Relaxed structures: Fm-3m SrSe(100) on P4mm BaTiO3(100)

4 cells of SrSe(100) on 5 of BaTiO3(100), with [01-1] along [02-1]; the film is strained by +2.1% and +0.6% in the plane and −0.2% along its normal. The learned potential PET-MAD placed the film on the substrate, for up to three pairs of terminations. DFT then relaxed up to 6 Å on each side of the interface, with the rest of the substrate held and the rest of the film rigid, and the same atoms of each slab alone.

The interface (25 Ba, 75 O, 24 Se, 24 Sr and 25 Ti atoms), relaxed in r2SCAN+rVV10:
173
Lattice="-7.9523 4.0379 0 -3.9762 -8.0758 0 0 0 50.4" pbc="T T F"
O -5.971 -6.108 7.118
O -9.947 -2.07 7.118
O -5.971 -2.07 7.118
O -1.995 -2.07 7.118
O -5.971 1.968 7.118
Ba -3.967 -8.055 7.163
Ba -7.943 -4.018 7.163
Ba -3.967 -4.018 7.163
Ba -7.943 0.02 7.163
Ba -3.966 0.02 7.163
O -3.985 -6.096 9.029
Ti -5.949 -6.001 9.011
O -9.943 -4.107 9.021
O -5.966 -4.107 9.021
O -7.961 -2.058 9.029
O -3.985 -2.058 9.029
Ti -9.925 -1.964 9.011
Ti -5.949 -1.964 9.011
Ti -1.972 -1.964 9.011
O -9.943 -0.069 9.021
O -5.966 -0.069 9.021
O -1.99 -0.069 9.021
O -7.961 1.98 9.029
O -3.985 1.98 9.029
Ti -5.949 2.074 9.011
Ba -3.973 -8.062 11.068
O -5.966 -6.103 11.058
Ba -7.949 -4.024 11.068
Ba -3.973 -4.024 11.068
O -9.943 -2.065 11.058
O -5.966 -2.065 11.058
O -1.99 -2.065 11.058
Ba -7.949 0.014 11.068
Ba -3.973 0.014 11.068
O -5.966 1.973 11.058
O -3.976 -6.101 13.029
Ti -5.964 -5.989 13.029
O -9.94 -4.123 13.029
O -5.964 -4.123 13.029
O -7.952 -2.064 13.029
O -3.976 -2.063 13.029
Ti -9.94 -1.951 13.029
Ti -5.964 -1.951 13.029
Ti -1.988 -1.951 13.029
O -9.94 -0.085 13.029
O -5.964 -0.085 13.029
O -1.988 -0.085 13.029
O -7.952 1.974 13.029
O -3.976 1.974 13.029
Ti -5.964 2.087 13.029
Ba -3.976 -8.063 15.017
O -5.964 -6.101 15.017
Ba -7.952 -4.025 15.017
Ba -3.976 -4.025 15.017
O -9.94 -2.064 15.017
O -5.964 -2.063 15.017
O -1.988 -2.063 15.017
Ba -7.952 0.013 15.017
Ba -3.976 0.013 15.017
O -5.964 1.974 15.017
O -3.976 -6.101 17.005
Ti -5.964 -5.989 17.005
O -9.94 -4.123 17.005
O -5.964 -4.123 17.005
O -7.952 -2.064 17.005
O -3.976 -2.063 17.005
Ti -9.94 -1.951 17.005
Ti -5.964 -1.951 17.005
Ti -1.988 -1.951 17.005
O -9.94 -0.085 17.005
O -5.964 -0.085 17.005
O -1.988 -0.085 17.005
O -7.952 1.974 17.005
O -3.976 1.974 17.005
Ti -5.964 2.087 17.005
Ba -3.976 -8.063 18.993
O -5.964 -6.101 18.993
Ba -7.952 -4.025 18.993
Ba -3.976 -4.025 18.993
O -9.94 -2.064 18.993
O -5.964 -2.063 18.993
O -1.988 -2.063 18.993
Ba -7.952 0.013 18.993
Ba -3.976 0.013 18.993
O -5.964 1.974 18.993
O -9.94 -4.116 20.946
Ti -6.031 2.109 20.91
O -3.95 -6.106 20.985
Ti -6.037 -5.947 20.985
O -5.947 -4.119 20.999
O -7.898 -2.066 21.019
O -3.923 -2.081 20.986
Ti -10.026 -1.968 21.013
Ti -2.033 -1.974 20.969
Ti -6.012 -1.921 20.986
O -9.923 -0.105 21.003
O -5.937 -0.09 20.976
O -1.967 -0.126 20.988
O -7.922 1.954 20.977
O -3.935 1.98 20.954
O -5.917 2.01 22.834
O -5.987 -6.105 22.977
Ba -3.953 -4.029 23.032
O -9.985 -2.13 23.009
O -5.873 -2.024 23.004
Ba -3.903 0.006 22.976
Ba -0.092 -0.01 22.993
Ba -7.963 -3.91 23.065
O -1.971 -2.091 23.051
Ba -8.054 -0.11 23.108
Ti -6.007 2.03 24.62
O -5.845 0.039 24.762
O -7.847 1.912 24.808
Ti -6.141 -5.813 24.912
O -9.937 -4.19 24.914
O -5.874 -4.083 24.879
Ti -5.835 -1.79 24.932
O -3.998 2.005 24.861
O -4.155 -6.171 24.965
Ti -1.938 -1.972 25.008
O -3.806 -2.267 25.128
Ti -10.324 -2.177 25.07
O -9.999 -0.422 25.163
O -1.982 -0.208 25.213
O -7.566 -2.033 25.277
Sr -3.92 -3.833 27.255
Se -6.78 -5.022 27.711
Se -10.74 -2.766 27.706
Sr -7.915 -1.683 27.698
Se -5.028 -0.848 27.724
Se -8.986 1.358 27.66
Sr -1.967 0.167 27.766
Sr -5.836 2.294 27.823
Sr -6.848 -4.834 30.795
Se -3.913 -3.83 30.757
Sr -10.878 -2.762 30.814
Se -7.903 -1.805 30.811
Sr -4.921 -0.853 30.797
Se -1.926 0.202 30.832
Sr -8.938 1.224 30.796
Se -5.911 2.245 30.796
Se -6.904 -4.836 33.908
Sr -3.922 -3.826 33.908
Se -10.88 -2.817 33.908
Sr -7.898 -1.807 33.908
Se -4.916 -0.798 33.908
Sr -1.934 0.212 33.908
Se -8.892 1.221 33.908
Sr -5.91 2.231 33.908
Sr -6.904 -4.836 37.028
Se -3.922 -3.826 37.028
Sr -10.88 -2.817 37.028
Se -7.898 -1.807 37.028
Sr -4.916 -0.798 37.028
Se -1.934 0.212 37.028
Sr -8.892 1.221 37.028
Se -5.91 2.231 37.028
Se -6.905 -4.833 40.128
Se -10.881 -2.814 40.128
Se -4.917 -0.795 40.128
Se -8.893 1.224 40.128
Sr -3.918 -3.821 40.153
Sr -7.894 -1.802 40.153
Sr -1.93 0.217 40.153
Sr -5.906 2.236 40.153
Sr -6.905 -4.834 43.175
Sr -10.882 -2.815 43.175
Sr -4.917 -0.796 43.175
Sr -8.893 1.223 43.175
Se -3.924 -3.825 43.257
Se -7.9 -1.806 43.257
Se -1.936 0.213 43.257
Se -5.912 2.232 43.257

The strained slab of Fm-3m SrSe(100) alone (24 Se and 24 Sr atoms), relaxed in r2SCAN+rVV10:
48
Lattice="-7.9523 4.0379 0 -3.9762 -8.0758 0 0 0 28.8" pbc="T T F"
Se -6.93 -4.836 6.612
Se -10.906 -2.817 6.612
Se -4.942 -0.798 6.612
Se -8.918 1.221 6.612
Sr -3.947 -3.827 6.693
Sr -7.923 -1.808 6.693
Sr -1.959 0.211 6.693
Sr -5.935 2.23 6.693
Sr -6.929 -4.835 9.715
Se -3.948 -3.825 9.74
Sr -10.905 -2.816 9.715
Se -7.924 -1.806 9.74
Sr -4.941 -0.798 9.715
Se -1.96 0.213 9.74
Sr -8.917 1.221 9.715
Se -5.936 2.232 9.74
Se -6.928 -4.837 12.839
Sr -3.946 -3.828 12.839
Se -10.904 -2.818 12.839
Sr -7.922 -1.809 12.839
Se -4.94 -0.799 12.839
Sr -1.958 0.21 12.839
Se -8.916 1.22 12.839
Sr -5.934 2.229 12.839
Sr -6.928 -4.837 15.959
Se -3.946 -3.828 15.959
Sr -10.904 -2.818 15.959
Se -7.922 -1.809 15.959
Sr -4.94 -0.799 15.959
Se -1.958 0.21 15.959
Sr -8.916 1.22 15.959
Se -5.934 2.229 15.959
Se -6.929 -4.834 19.059
Sr -3.942 -3.823 19.084
Se -10.905 -2.815 19.059
Sr -7.918 -1.804 19.084
Se -4.941 -0.796 19.059
Sr -1.954 0.215 19.084
Se -8.917 1.222 19.059
Sr -5.93 2.234 19.084
Sr -6.929 -4.835 22.106
Sr -10.906 -2.816 22.106
Sr -4.941 -0.797 22.106
Sr -8.918 1.222 22.106
Se -3.948 -3.826 22.188
Se -7.924 -1.807 22.188
Se -1.96 0.212 22.188
Se -5.936 2.231 22.188

The interface (25 Ba, 75 O, 24 Se, 24 Sr and 25 Ti atoms), relaxed in r2SCAN+rVV10:
173
Lattice="-7.9523 4.0379 0 -3.9762 -8.0758 0 0 0 50.4" pbc="T T F"
O -3.88 -6.147 6.807
O -9.894 -4.188 6.829
O -5.917 -4.189 6.829
O -7.856 -2.109 6.807
O -3.88 -2.109 6.807
O -9.893 -0.151 6.829
O -5.917 -0.151 6.829
O -1.941 -0.151 6.829
O -7.856 1.929 6.807
O -3.88 1.929 6.807
Ti -6.04 -5.98 6.939
Ti -10.016 -1.942 6.939
Ti -6.04 -1.942 6.939
Ti -2.064 -1.942 6.939
Ti -6.04 2.096 6.939
Ba -7.971 -4.029 8.74
Ba -3.995 -4.029 8.74
Ba -7.971 0.009 8.74
Ba -3.995 0.009 8.74
Ba -0.019 0.009 8.74
O -5.942 -6.109 8.82
O -9.918 -2.072 8.82
O -5.942 -2.072 8.82
O -1.966 -2.072 8.82
O -5.942 1.966 8.82
O -3.928 -6.114 10.807
Ti -6.033 -5.975 10.825
O -9.921 -4.141 10.81
O -5.945 -4.141 10.81
O -7.904 -2.076 10.807
O -3.928 -2.076 10.807
Ti -10.009 -1.937 10.825
Ti -6.033 -1.937 10.825
Ti -2.057 -1.937 10.825
O -9.921 -0.103 10.81
O -5.945 -0.103 10.81
O -1.969 -0.103 10.81
O -7.904 1.962 10.807
O -3.928 1.962 10.807
Ti -6.033 2.101 10.825
Ba -3.976 -8.063 12.793
O -5.964 -6.101 12.793
Ba -7.952 -4.025 12.793
Ba -3.976 -4.025 12.793
O -9.94 -2.064 12.793
O -5.964 -2.063 12.793
O -1.988 -2.063 12.793
Ba -7.952 0.013 12.793
Ba -3.976 0.013 12.793
O -5.964 1.974 12.793
O -3.976 -6.101 14.781
Ti -5.964 -5.989 14.781
O -9.94 -4.123 14.781
O -5.964 -4.123 14.781
O -7.952 -2.064 14.781
O -3.976 -2.063 14.781
Ti -9.94 -1.951 14.781
Ti -5.964 -1.951 14.781
Ti -1.988 -1.951 14.781
O -9.94 -0.085 14.781
O -5.964 -0.085 14.781
O -1.988 -0.085 14.781
O -7.952 1.974 14.781
O -3.976 1.974 14.781
Ti -5.964 2.087 14.781
Ba -3.976 -8.063 16.769
O -5.964 -6.101 16.769
Ba -7.952 -4.025 16.769
Ba -3.976 -4.025 16.769
O -9.94 -2.064 16.769
O -5.964 -2.063 16.769
O -1.988 -2.063 16.769
Ba -7.952 0.013 16.769
Ba -3.976 0.013 16.769
O -5.964 1.974 16.769
O -3.976 -6.101 18.757
Ti -5.964 -5.989 18.757
O -9.94 -4.123 18.757
O -5.964 -4.123 18.757
O -7.952 -2.064 18.757
O -3.976 -2.063 18.757
Ti -9.94 -1.951 18.757
Ti -5.964 -1.951 18.757
Ti -1.988 -1.951 18.757
O -9.94 -0.085 18.757
O -5.964 -0.085 18.757
O -1.988 -0.085 18.757
O -7.952 1.974 18.757
O -3.976 1.974 18.757
Ti -5.964 2.087 18.757
Ba -3.981 -8.064 20.729
O -5.962 -6.088 20.721
Ba -3.959 -4.063 20.729
Ba -7.984 -4.049 20.728
O -9.921 -2.062 20.721
O -2.007 -2.068 20.721
Ba -7.97 0.041 20.729
Ba -3.944 0.028 20.732
O -5.961 1.958 20.718
O -5.965 -2.058 20.785
Ti -5.966 -1.994 22.631
O -9.934 -0.057 22.72
O -3.97 1.985 22.708
O -3.979 -6.091 22.754
Ti -6.01 -6.013 22.81
O -9.942 -4.092 22.76
O -5.973 -4.064 22.822
O -7.904 -2.059 22.826
O -4.022 -2.077 22.823
Ti -1.968 -2.007 22.81
Ti -9.969 -1.936 22.804
O -5.954 -0.121 22.818
O -1.988 -0.082 22.77
O -7.94 1.984 22.757
Ti -5.939 2.096 22.804
Ba -3.99 -8.055 24.611
O -6.015 -6.133 24.65
O -5.898 2.004 24.646
Ba -4.05 -4.038 24.706
Ba -7.97 -3.937 24.715
O -1.958 -2.132 24.65
O -9.972 -2.01 24.652
Ba -3.976 -0.081 24.688
Ba -7.866 0.012 24.69
O -5.957 -2.05 25.288
Sr -5.935 -2.023 27.683
Se -4.881 -5.074 28.044
Se -2.923 -0.955 28.038
Se -6.971 1.027 28.043
Se -8.929 -3.088 28.052
Sr -7.909 -6.063 28.19
Sr -9.904 0.002 28.202
Sr -11.886 -4.043 28.328
Se -7.913 -6.06 31.203
Sr -4.942 -5.002 31.181
Sr -8.864 -3.023 31.182
Se -5.925 -2.022 31.16
Sr -2.986 -1.019 31.178
Se -9.902 -0.002 31.207
Sr -6.907 0.959 31.18
Se -11.889 -4.041 31.262
Sr -7.913 -6.059 34.306
Se -4.931 -5.049 34.306
Sr -11.889 -4.04 34.306
Se -8.907 -3.03 34.306
Sr -5.925 -2.021 34.306
Se -2.943 -1.011 34.306
Sr -9.901 -0.002 34.306
Se -6.919 1.007 34.306
Se -7.913 -6.059 37.426
Sr -4.931 -5.049 37.426
Se -11.889 -4.04 37.426
Sr -8.907 -3.03 37.426
Se -5.925 -2.021 37.426
Sr -2.943 -1.011 37.426
Se -9.901 -0.002 37.426
Sr -6.919 1.007 37.426
Se -4.931 -5.047 40.526
Se -8.908 -3.028 40.526
Se -2.943 -1.009 40.526
Se -6.92 1.01 40.526
Sr -7.909 -6.054 40.551
Sr -11.885 -4.035 40.551
Sr -5.92 -2.016 40.551
Sr -9.897 0.003 40.551
Sr -4.932 -5.048 43.573
Sr -8.908 -3.029 43.573
Sr -2.944 -1.01 43.573
Sr -6.92 1.009 43.573
Se -7.915 -6.057 43.655
Se -11.891 -4.038 43.655
Se -5.927 -2.019 43.655
Se -9.903 0 43.655
